Relaxed crystal structures

Sc(TeO3)F (P21/m), relaxed in r2SCAN:
{"group": "P2_1/m", "cell": {"a": 4.106, "b": 6.68, "c": 6.584, "beta": 89.99}, "sites": [["Sc", "2e", 0.0354, 0.25, 0.1131], ["Te", "2e", 0.7964, 0.25, 0.6498], ["O", "2e", 0.0878, 0.25, 0.4358], ["O", "4f", 0.0082, 0.5629, 0.1748], ["F", "2e", 0.5311, 0.25, 0.103]]}

Tb(SO3)F (P21/m), relaxed in r2SCAN:
{"group": "P2_1/m", "cell": {"a": 4.397, "b": 6.921, "c": 6.43, "beta": 94.77}, "sites": [["Tb", "2e", 0.0339, 0.25, 0.1425], ["S", "2e", 0.8291, 0.25, 0.6664], ["O", "2e", 0.0404, 0.25, 0.4948], ["O", "4f", 0.0589, 0.5816, 0.1842], ["F", "2e", 0.5318, 0.25, 0.1407]]}

Y(TeO3)F (P21/m), relaxed in r2SCAN:
{"group": "P2_1/m", "cell": {"a": 4.41, "b": 7.089, "c": 6.786, "beta": 93.32}, "sites": [["Y", "2e", 0.0398, 0.25, 0.1215], ["Te", "2e", 0.79, 0.25, 0.6444], ["O", "2e", 0.0749, 0.25, 0.4563], ["O", "4f", 0.0482, 0.5681, 0.1777], ["F", "2e", 0.5379, 0.25, 0.126]]}

In(TeO3)F (P21/m), relaxed in r2SCAN:
{"group": "P2_1/m", "cell": {"a": 4.237, "b": 6.745, "c": 6.641, "beta": 89.12}, "sites": [["In", "2e", 0.0461, 0.25, 0.115], ["Te", "2e", 0.819, 0.25, 0.6483], ["O", "2e", 0.1175, 0.25, 0.4414], ["O", "4f", -0.0051, 0.5642, 0.1781], ["F", "2e", 0.5412, 0.25, 0.0942]]}
